Relaxed structures from a DFT study of gaseous WO2Br; name: bromodioxotungsten

They can include metastable forms and fragments. An ion may have rearranged or come apart. Learned potentials proposed many of the starting structures.

The neutral form of WO2Br (1 Br, 2 O and 1 W atoms, doublet), relaxed in ωB97X-D3(BJ):
4
pbc="F F F"
W -0.132 0.023 -0.243
O 0.92 -0.955 -1.143
O 0.194 1.668 -0.494
Br -0.983 -0.736 1.88

The cation of WO2Br (1 Br, 2 O and 1 W atoms, charge +1, singlet), relaxed in ωB97X-D3(BJ):
4
pbc="F F F"
W -0.315 -0.022 -0.467
O 1.09 -0.82 -0.869
O 0.132 1.578 -0.335
Br -0.907 -0.736 1.671

The anion of WO2Br (1 Br, 2 O and 1 W atoms, charge -1, singlet), relaxed in ωB97X-D3(BJ):
4
pbc="F F F"
W 0.067 0.034 -0.126
O 0.717 -1.142 -1.206
O 0.275 1.655 -0.672
Br -1.059 -0.547 2.004
